Relaxed surfaces of Ga3Ni4Hg2 (I4/mmm)

Miller indices refer to the conventional cell with roughly a = 3.0 Å, c = 28.2 Å. A slab's termination, or an adsorbate's site, needn't be the most stable one. Unless it was free, the lattice is the bulk crystal's, which may come from another functional.

A (001) slab (3 Ga, 2 Hg and 4 Ni atoms), relaxed in r2SCAN:
9
Lattice="2.9481 0 0 0 2.9481 0 0 0 25.9491" pbc="T T F"
Hg 0 0 7.031
Ni 1.474 1.474 8.891
Ga 0 0 10.185
Ni 1.474 1.474 11.605
Ga 0 0 12.975
Ni 1.474 1.474 14.344
Ga 0 0 15.765
Ni 1.474 1.474 17.059
Hg 0 0 18.918
